Relaxed structures: amorphous Si51Ca49 oxynitride with 17% N

A learned potential made each cell by melting and quenching, and DFT then relaxed it at 0 K.

A cell of the glass, with its volume free (Ca20N10O47Si21), relaxed in r2SCAN+rVV10:
98
Lattice="10.8692 0 0 0 10.8692 0 0 0 10.8692" pbc="T T T"
N 2.162 5.931 0.141
O 4.654 7.046 0.22
Si 8.187 5.479 0.436
Si 8.365 8.316 0.443
N 9.804 4.973 0.631
N 10.184 0.423 0.752
O 6.986 4.513 0.864
Ca 5.452 9.022 1.067
O 3.024 0.831 1.242
O 8.013 6.904 1.292
Ca 6.562 2.372 1.572
O 8.055 9.44 1.603
Si 2.414 5.426 1.746
Ca 0.988 8.091 1.711
O 3.707 4.419 1.835
Ca 0.923 1.971 1.864
Si 9.065 10.78 1.971
Si 10.426 5.064 2.202
O 1.093 4.437 2.309
O 8.039 1.034 2.512
Ca 5.789 5.535 2.495
Si 3.024 0.106 2.741
O 1.788 9.917 2.733
O 10.407 6.542 2.86
N 2.407 6.651 2.942
O 9.513 4.025 3.078
N 5.267 7.699 3.069
N 4.572 10.479 3.148
O 9.724 10.088 3.314
O 5.792 3.347 3.55
Ca 8.692 7.848 3.626
O 2.463 1.37 3.662
Si 3.776 7.065 3.853
Si 4.941 9.076 4.007
Ca 3.491 3.621 4.056
O 7.744 5.718 4.202
Si 8.812 4.514 4.485
O 4.345 5.657 4.482
Ca 0.618 10.099 4.656
Ca 8.088 0.378 4.929
Ca 0.865 6.125 4.945
Si 6.386 2.915 4.992
O 8.056 3.105 4.999
N 3.668 8.386 4.996
O 6.334 9.348 4.961
O 6.096 1.407 5.37
O 10.221 8.209 5.422
Ca 3.93 0.574 5.534
O 9.954 4.805 5.558
Ca 6.087 6.304 5.675
O 3.507 2.579 6.116
O 5.914 4.016 6.138
O 10.014 0.587 6.16
O 1.972 4.686 6.27
O 0.865 2.291 6.613
Si 6.183 9.419 6.632
O 1.732 10.695 6.679
Si 2.219 3.199 6.784
Ca 9.467 2.998 7.033
O 1.16 7.241 6.985
Si 10.615 8.001 6.986
O 7.437 10.333 7.047
Si 0.437 0.721 7.126
O 6.357 7.919 7.225
Ca 2.993 8.705 7.223
O 4.838 10.134 7.175
O 7.791 5.112 7.388
Si 6.533 4.022 7.688
O 9.422 7.102 7.743
O 10.685 9.304 7.943
O 7.236 2.638 7.998
Si 8.983 5.67 8.395
O 2.317 3.243 8.463
Ca 1.592 5.6 8.451
Ca 8.515 9.18 8.563
Ca 6.305 0.743 8.707
N 10.241 4.626 8.743
O 5.472 4.725 8.654
N 0.126 1.159 8.84
O 3.376 7.1 8.852
Ca 5.825 6.941 9.176
Si 1.479 2.142 9.437
O 8.364 0.293 9.574
O 2.634 0.989 9.676
O 8.048 5.965 9.735
Ca 0.704 9.832 9.993
Si 9.605 1.116 10.145
O 7.168 8.493 10.247
O 9.165 2.684 10.306
Si 10.346 3.868 10.283
Ca 4.084 4.251 10.399
O 4.877 10.531 10.381
Si 3.132 7.239 10.485
Si 3.917 0.883 10.731
O 4.873 2.198 10.724
N 0.927 3.075 10.69
O 9.876 8.395 10.79
O 2.385 8.649 10.825

A cell of the glass, with its volume free (Ca21N10O50Si22), relaxed in r2SCAN+rVV10:
103
Lattice="11.1124 0 0 0 11.1124 0 0 0 11.1124" pbc="T T T"
N 4.769 10.858 0.148
Ca 6.874 2.182 0.212
N 2.737 1.866 0.293
O 1.388 6.922 0.275
Ca 3.633 4.169 0.356
Ca 7.576 7.108 0.374
Ca 1.382 10.237 0.671
O 0.875 4.35 0.844
Si 4.911 9.289 0.813
Si 3.883 0.922 1.059
O 7.371 4.791 1.149
O 3.428 8.504 1.097
O 9.809 7.907 1.182
O 10.794 0.442 1.42
Si 1.336 5.775 1.48
O 4.964 2.202 1.591
Ca 9.715 4.203 1.562
O 8.177 0.989 1.754
O 2.834 5.67 1.993
Ca 1.424 2.157 2.149
O 3.084 0.154 2.25
O 5.594 9.326 2.345
Si 9.648 0.95 2.486
O 0.142 6.221 2.497
Si 10.681 7.799 2.568
O 0.778 8.89 2.624
Si 7.155 5.097 2.702
O 6.454 6.675 2.788
N 10.362 2.416 3.153
Si 4.982 2.762 3.155
O 8.61 5.292 3.385
Si 5.849 8.084 3.439
Ca 2.869 9.241 3.365
N 6.312 3.824 3.524
N 3.475 3.359 3.612
Ca 7.152 10.893 3.57
O 9.399 11.109 3.806
O 5.342 1.32 3.885
O 9.772 8.006 3.859
Ca 3.476 5.829 4.021
O 4.446 7.839 4.16
O 1.063 0.644 4.458
O 6.878 8.764 4.464
Si 11.044 1.9 4.629
Ca 10.857 9.727 4.814
O 1.107 3.11 4.972
Ca 8.212 7 5.049
Si 2.752 3.134 5.111
Ca 9.929 4.395 5.082
Si 6.473 4 5.3
N 1.608 6.59 5.269
O 5.46 5.359 5.35
O 3.003 10.087 5.429
Si 5.077 1.369 5.525
Si 2.207 0.328 5.74
N 3.342 1.642 5.805
O 10.092 2.071 5.901
O 7.841 4.606 5.897
O 5.908 0.072 5.994
N 5.85 2.712 6.165
O 2.994 4.363 6.239
O 10.002 6.315 6.293
Ca 5.026 9.181 6.307
Si 0.385 7.018 6.48
Si 2.403 5.945 6.638
O 0.116 8.605 6.715
Si 5.389 6.072 6.794
O 1.17 0.235 6.937
O 3.893 6.723 6.956
O 6.448 7.242 7.008
Ca 7.359 1.311 7.465
N 1.254 6.248 7.803
Ca 0.194 2.01 7.857
O 5.433 4.907 7.942
Ca 4.076 2.926 8.017
Ca 8.84 5.919 8.206
Ca 1.358 9.622 8.422
O 5.198 9.786 8.538
O 9.218 1.514 8.748
O 10.149 3.991 8.656
O 7.597 3.613 8.828
N 3.567 0.842 8.933
O 1.991 3.031 9.07
Ca 5.138 7.66 9.155
Si 6.338 4.597 9.299
Si 4.947 0.018 9.425
O 6.292 0.978 9.376
Si 9.071 3.021 9.355
Ca 0.726 5.12 9.645
O 6.954 6.026 9.643
O 0.902 0.646 9.752
Si 2.295 1.543 9.796
O 2.843 8.597 9.754
O 9.967 6.668 10.006
O 5.378 3.692 10.186
O 8.602 8.967 10.323
O 0.046 9.229 10.311
Ca 9.671 0.032 10.511
O 3.745 6.225 10.473
Si 9.976 8.177 10.618
O 9.083 2.903 10.946
Si 2.87 7.501 10.908
O 5.799 8.282 11.111

A cell of the glass, with its volume free (Ca21N10O48Si21), relaxed in r2SCAN+rVV10:
100
Lattice="11.0366 0 0 0 11.0366 0 0 0 11.0366" pbc="T T T"
N 3.432 3.865 0.159
O 5.406 0.305 0.262
Ca 6.593 5.083 0.36
Si 4.894 9.702 0.373
Si 3.616 5.547 0.575
Si 6.808 1.094 0.831
O 10.379 10.327 0.929
O 2.209 6.178 0.99
O 1.954 10.788 1.008
O 0.262 1.881 1.1
Ca 1.118 4.134 1.094
Ca 4.126 2.025 1.269
O 6.351 2.606 1.284
N 9.23 7.171 1.299
Ca 0.651 7.631 1.402
Ca 9.11 2.692 1.513
O 4.901 5.879 1.489
Ca 8.279 9.397 1.48
Si 0.408 0.324 1.583
O 4.211 9.215 1.753
O 7.37 0.235 2.05
O 8.006 4.833 2.145
Si 9.113 5.96 2.46
O 10.62 5.275 2.764
Ca 5.27 7.53 2.929
O 4.546 0.596 3.067
Ca 2.874 10.217 3.131
N 0.556 0.087 3.245
O 4.169 3.103 3.358
O 7.204 8.667 3.363
O 8.392 2.296 3.542
O 1.203 8.466 3.464
Ca 6.564 3.82 3.613
N 1.883 4.34 3.614
O 8.775 6.591 3.949
O 9.645 9.171 3.986
Si 0.204 9.66 4.003
Si 4.447 1.687 4.218
Si 3.43 4.357 4.237
Si 0.392 4.764 4.209
Ca 7.219 0.315 4.281
N 4.556 5.621 4.319
Si 8.353 8.128 4.345
O 10.553 3.399 4.643
O 5.808 2.016 4.986
Si 9.023 2.753 4.963
O 3.119 1.29 5.136
Ca 0.615 1.348 5.232
O 8.021 3.901 5.508
O 0.387 5.789 5.472
O 5.369 7.901 5.543
O 0.627 9.839 5.573
O 3.534 3.681 5.817
Si 4.856 6.329 5.835
Ca 1.584 7.664 5.81
N 9.3 1.319 5.863
N 8.072 8.114 5.994
O 6.321 10.25 6.073
Si 6.533 8.696 6.49
Si 3.162 2.223 6.59
Ca 8.368 5.793 6.586
Ca 9.651 9.693 6.628
O 6.028 5.631 6.706
O 3.463 6.587 6.666
O 1.611 2.344 6.995
Ca 5.761 3.423 7.027
Ca 1.826 4.979 7.403
Si 8.781 1.315 7.476
O 4.313 1.544 7.454
O 7.361 2.085 7.729
O 8.415 10.842 7.997
Ca 6.039 0.178 8.055
O 1.577 7.256 8.175
N 6.235 8.536 8.195
O 9.393 4.83 8.334
O 3.453 3.844 8.36
O 10.682 9.063 8.424
O 9.882 1.836 8.587
Ca 3.912 7.668 8.674
Ca 1.015 2.235 9.112
Si 0.484 7.929 9.142
O 1.341 0.122 9.538
Ca 8.12 3.189 9.45
O 0.823 4.441 9.463
O 5.828 3.856 9.573
Si 10.37 5.037 9.6
Si 4.231 4.197 9.689
Si 6.972 8.247 9.676
Ca 9.827 10.803 9.776
N 10.513 6.762 9.937
O 4.173 5.908 10.022
O 7.628 6.642 9.988
O 8.571 8.783 10.175
O 3.652 9.778 10.238
O 1.329 8.659 10.437
Si 2.06 10.148 10.505
Si 9.053 7.241 10.667
O 8.003 1.277 10.783
O 9.659 4.307 10.906
N 6.115 8.674 11.027

A cell of the glass, with its volume free (Ca21N10O50Si22), relaxed in r2SCAN+rVV10:
103
Lattice="11.066 0 0 0 11.066 0 0 0 11.066" pbc="T T T"
O 0.496 8.231 0.048
Ca 7.925 10.724 0.243
O 9.018 1.661 0.524
O 3.749 4.563 0.496
O 3.732 10.935 0.504
Si 2.129 0.255 0.589
Si 5.306 4.955 0.841
O 10.196 6.025 0.773
N 5.365 6.633 0.806
Ca 2.914 6.811 0.849
O 5.826 1.186 1.021
O 1.88 1.779 1.068
O 8.227 4.36 1.307
O 6.562 8.97 1.255
Si 0.029 9.215 1.277
O 9.794 10.115 1.3
N 1.418 10.162 1.689
Ca 3.891 2.64 1.847
Si 6.139 7.551 2.018
Ca 10.752 1.563 2.143
Ca 7.347 2.433 2.161
O 5.655 4.154 2.212
O 10.697 8.13 2.477
Ca 5.231 10.44 2.586
Ca 9.357 5.578 2.749
O 7.491 6.989 2.749
O 7.389 0.098 2.845
Ca 8.53 9.04 2.906
O 2.007 6.917 3.035
O 5.041 7.8 3.229
O 9.091 2.17 3.428
Si 1.708 10.372 3.442
Si 0.676 7.618 3.616
O 10.958 3.815 3.662
O 3.377 3.903 3.734
O 4.439 1.531 3.805
O 3.268 10.2 3.763
O 0.849 0.544 3.939
Ca 5.419 5.486 4.133
O 1.11 9.041 4.329
Si 7.497 0.02 4.471
Si 9.779 3.097 4.533
Ca 1.581 4.924 4.505
O 10.954 6.636 4.59
Si 4.016 2.804 4.69
Ca 3.382 8.095 4.812
O 8.847 10.273 4.79
O 8.755 4.418 4.946
O 6.21 10.134 4.857
O 7.282 1.498 5.169
O 5.416 3.342 5.387
Ca 4.379 0.074 5.592
O 3.762 5.923 5.644
Ca 10.642 0.011 5.826
O 6.836 6.126 5.765
O 10.11 2.27 5.876
O 3.048 2.399 5.979
Si 6.499 2.406 6.24
Si 7.948 5.09 6.255
Ca 6.386 8.375 6.457
O 1.08 4.153 6.673
Ca 10.972 6.945 6.805
N 4.106 9.346 6.881
O 7.339 3.642 6.958
Si 2.374 3.341 7.201
O 10.051 9.061 7.225
Si 3.421 5.96 7.252
N 2.176 7.196 7.344
N 5.76 1.444 7.42
N 9.019 5.665 7.42
Ca 10.113 3.571 7.635
O 7.667 10.497 7.572
O 0.977 11.055 7.699
Si 3.421 8.231 7.94
N 3.417 4.411 7.988
O 4.577 6.935 8.121
Si 8.785 9.408 8.226
O 2.009 2.213 8.391
N 7.777 8.051 8.428
Si 6.735 0.477 8.452
Ca 3.556 10.997 8.557
Si 8.687 6.666 8.748
Ca 5.406 3.444 8.795
Si 0.832 1.098 8.852
Ca 0.585 9.176 8.972
O 7.821 1.419 9.279
N 10.605 1.989 9.285
O 10.306 6.951 9.263
O 3.099 8.889 9.398
O 9.418 10 9.586
N 5.808 10.77 9.689
O 8.76 3.698 9.827
Si 9.129 2.09 10.05
Ca 5.923 8.095 10.005
O 1.514 0.16 10.117
O 4.218 1.951 10.073
O 7.934 6.097 10.1
Ca 2.234 3.767 10.205
O 1.414 5.86 10.473
O 6.282 4.285 10.703
Si 0.017 6.621 10.71
Si 5.003 0.73 10.795
Si 7.929 4.655 10.858

A cell of the glass, with its volume free (Ca21N10O50Si22), relaxed in r2SCAN+rVV10:
103
Lattice="11.1106 0 0 0 11.1106 0 0 0 11.1106" pbc="T T T"
N 1.21 4.742 0.195
Si 10.364 7.279 0.437
Si 6.089 4.623 0.519
O 8.856 7.903 0.515
O 2.032 9.973 0.574
O 4.605 3.994 0.691
Si 8.341 9.496 0.95
Ca 10.953 2.865 1.061
N 8.361 2.212 1.338
Si 1.463 5.7 1.538
N 6.721 9.52 1.501
N 2.896 6.487 1.58
O 3.83 1.145 1.729
O 9.738 9.97 1.685
N 11.059 6.718 1.891
Ca 3.8 9.754 1.855
O 6.774 4.418 2.036
Ca 6.336 0.687 2.369
Si 8.152 3.517 2.419
Ca 0.868 9.115 2.393
O 1.19 1.84 2.577
N 9.564 4.348 2.602
O 5.085 7.591 2.607
Si 2.633 1.139 2.851
O 1.101 4.799 2.936
Si 6.221 8.75 2.936
Si 3.591 6.993 3.011
Ca 4.657 4.081 3.136
Si 10.645 5.47 3.063
Ca 10.1 0.518 3.277
O 2.42 10.736 3.317
O 2.626 8.172 3.601
O 5.265 9.891 3.666
O 7.425 8.451 3.925
O 7.704 3.074 3.996
O 8.065 0.462 4.085
O 3.257 2.089 4.133
O 3.718 5.813 4.105
O 10.897 9.709 4.207
O 10.604 5.957 4.606
Ca 1.317 3.242 4.71
Ca 9.333 7.881 4.785
N 5.808 1.247 4.873
Si 7.406 1.711 4.902
O 10.467 2.201 5.026
Si 4.476 2.111 5.341
Ca 3.387 9.709 5.25
O 4.805 3.661 5.394
O 7.746 6.087 5.393
Ca 1.746 6.775 5.405
Ca 6.749 10.091 5.449
Ca 9.078 4.36 5.532
Si 0.178 9.926 5.788
O 1.532 10.68 6.179
O 10.025 10.918 6.241
Ca 4.524 5.621 6.328
O 3.476 7.708 6.335
O 0.075 8.366 6.293
Si 9.952 1.456 6.387
O 2.007 4.555 6.431
N 8.219 1.909 6.458
O 3.751 1.416 6.666
O 7.851 8.403 6.749
Si 7.617 6.687 6.867
O 5.001 10.226 7.031
O 6.226 6.448 7.633
Si 4.692 0.541 7.728
O 8.897 6.198 7.75
N 10.714 1.985 7.753
O 7.698 10.769 7.815
Si 7.601 1.305 7.974
O 5.989 1.511 8.056
Si 2.257 4.463 8.055
Ca 4.553 8.134 8.146
Ca 1.692 0.832 8.167
Si 7.986 9.214 8.233
Ca 10.893 7.479 8.276
O 3.516 5.423 8.42
O 0.859 5.322 8.636
O 2.378 3.04 8.815
O 9.426 8.94 8.829
O 3.949 0.351 9.149
O 6.755 8.648 9.121
O 1.22 9.836 9.099
Si 10.111 2.2 9.281
N 8.391 1.846 9.4
Ca 7.696 6.52 9.776
O 10.2 3.723 9.917
O 3.168 8.172 10.028
Si 0.146 4.934 10.051
Ca 6.073 10.391 10.345
Ca 10.407 10.389 10.315
O 10.997 1.389 10.387
O 10.149 6.162 10.356
Si 1.88 9.081 10.351
O 7.086 3.816 10.613
Ca 3.683 5.965 10.607
Ca 3.904 2.16 10.654
O 8.233 10.418 10.742
Si 7.55 2.225 10.919
O 0.422 8.209 10.861
O 6.151 1.39 11.104
O 5.959 6.11 11.07

A cell of the glass, with its volume free (Ca20N10O47Si21), relaxed in r2SCAN+rVV10:
98
Lattice="10.9825 0 0 0 10.9825 0 0 0 10.9825" pbc="T T T"
O 2.882 8.112 0.049
O 5.831 2.379 0.081
N 2.771 2.412 0.399
Si 9.682 9.079 0.423
O 10.318 10.597 0.543
Ca 4.735 9.454 0.615
Si 2.786 6.753 0.935
O 9.052 5.702 1.032
Ca 7.75 3.549 1.075
O 4.421 6.563 1.327
O 6.405 10.687 1.758
Si 2.878 2.001 1.975
O 9.81 2.921 2.045
N 9.431 8.467 1.985
O 5.862 4.709 2.075
Si 8.704 6.92 2.083
O 7.014 7.122 2.134
Ca 10.966 4.947 2.214
O 1.821 6.54 2.23
O 1.739 9.799 2.164
N 3.853 0.666 2.52
Si 5.588 6.376 2.46
Ca 0.02 0.111 2.648
Si 5.56 0.628 2.738
O 1.494 1.808 2.749
O 3.624 3.376 2.826
O 4.203 9.011 2.833
N 6.196 2.212 3.061
Si 5.208 3.608 3.126
Si 3.057 10.116 3.074
Ca 7.855 9.787 3.298
O 9.348 6.405 3.497
Ca 0.517 7.943 3.503
O 8.971 0.902 3.567
Si 9.533 2.445 3.595
N 5.088 6.508 4.037
O 8.328 3.515 4.154
O 5.796 10.892 4.236
O 0.51 5.095 4.38
Si 6.919 2.798 4.558
Ca 2.777 5.505 4.579
O 0.058 9.912 4.638
N 5.696 3.981 4.735
N 2.736 10.246 4.749
Ca 2.532 1.673 4.835
N 10.697 2.48 4.782
Ca 4.439 8.576 5.122
O 2.096 7.42 5.348
Si 0.463 3.836 5.389
Si 5.583 5.604 5.385
Ca 9.047 5.767 5.512
O 8.296 9.502 5.586
Ca 9.781 0.435 5.725
Si 5.674 0.558 5.748
Si 1.32 10.181 5.656
N 7.021 1.715 5.845
O 1.976 3.56 5.958
O 4.367 1.41 6.137
O 6.944 5.99 6.184
O 1.108 0.648 6.398
O 4.307 5.542 6.378
O 10.595 4.412 6.717
N 5.882 10.23 6.76
Si 2.088 7.832 6.926
Si 7.504 9.852 6.926
O 1.138 9.177 6.954
Si 7.649 1.747 7.43
O 3.57 8.417 7.359
Ca 4.617 3.519 7.488
O 8.327 0.258 7.574
O 8.816 2.842 7.554
Ca 1.234 2.332 7.875
Ca 3.934 10.658 7.946
O 1.639 6.76 8.035
Si 9.724 4.097 8.095
O 7.663 8.818 8.189
O 8.99 5.477 8.408
O 6.468 2.03 8.503
Ca 6.918 6.373 8.495
O 3.318 2.128 8.738
O 5.199 5.088 9.108
Ca 3.774 6.881 9.099
O 10.749 3.624 9.243
O 1.201 0.951 9.685
Ca 0.248 6.228 9.66
Si 7.023 9.296 9.659
O 5.791 8.275 9.848
O 6.471 10.845 9.846
Si 2.759 1.365 10.093
Si 6.753 1.495 10.104
O 3.477 10.87 10.204
O 8.273 1.904 10.459
O 10.734 8.205 10.521
O 8.218 9.088 10.684
Ca 1.412 9.757 10.708
Ca 10.439 1.808 10.826
O 2.422 5.607 10.806
Ca 4.303 4.113 10.892
